Relaxed crystal structures

HfTi4In5 (P4/m), relaxed in PBEsol:
{"group": "P4/m", "cell": {"a": 6.668, "c": 4.254}, "sites": [["Hf", "1a", 0, 0, 0], ["Ti", "4j", 0.4044, 0.2019, 0], ["In", "1d", 0.5, 0.5, 0.5], ["In", "4k", 0.1025, 0.3047, 0.5]]}
